Relaxed point defects in Zr6Sc2C7 (Fm-3m)

Each is one defect in a periodic cell, named by the atoms that it adds and removes. Nearby atoms may have rearranged, and its site needn't be the most stable one. Unless it was free, the lattice is the bulk crystal's, which may come from another functional.

One interstitial H atom (C28HSc8Zr24), relaxed in r2SCAN with the lattice free:
61
Lattice="0 9.3949 0 -9.3949 0 0 0 0 9.3949" pbc="T T T"
Zr -6.992 0.001 0
C -4.69 0.001 0
Zr -2.389 0.001 0
C -7.039 2.349 0
Zr -4.69 2.302 0
C -2.342 2.349 0
Zr -9.388 2.399 0
C -9.388 4.698 0
Zr -7.089 4.698 0
Zr -2.292 4.698 0
Zr -9.388 6.997 0
C -7.039 7.048 0
C -2.342 7.048 0
Zr -4.69 7.094 0
Zr -4.69 0.001 2.275
C -9.388 2.349 2.349
Sc -7.038 2.349 2.35
Sc -2.342 2.349 2.35
Zr -9.388 4.698 2.299
C -7.039 4.698 2.349
C -2.342 4.698 2.349
C -9.388 7.048 2.349
Sc -7.038 7.048 2.35
Sc -2.342 7.048 2.35
Zr -9.388 0.001 2.396
C -7.035 0.001 2.353
C -2.346 0.001 2.353
C -4.69 2.345 2.353
Zr -4.69 4.698 2.396
C -4.69 7.051 2.353
C -9.388 0.001 4.697
Zr -7.113 0.001 4.697
H -4.69 0.001 4.697
Zr -2.268 0.001 4.697
Zr -9.388 2.302 4.697
C -7.035 2.345 4.697
C -2.346 2.345 4.697
Zr -4.69 2.423 4.697
Zr -6.992 4.698 4.697
C -4.69 4.698 4.697
Zr -2.389 4.698 4.697
Zr -4.69 6.973 4.697
Zr -9.388 7.094 4.697
C -7.035 7.051 4.697
C -2.346 7.051 4.697
Zr -9.388 0.001 6.999
C -7.035 0.001 7.042
C -2.346 0.001 7.042
C -9.388 2.349 7.046
Sc -7.038 2.349 7.045
C -4.69 2.345 7.042
Sc -2.342 2.349 7.045
C -7.039 4.698 7.046
Zr -4.69 4.698 6.999
C -2.342 4.698 7.046
C -9.388 7.048 7.046
Sc -7.038 7.048 7.045
Sc -2.342 7.048 7.045
C -4.69 7.051 7.042
Zr -4.69 0.001 7.12
Zr -9.388 4.698 7.096
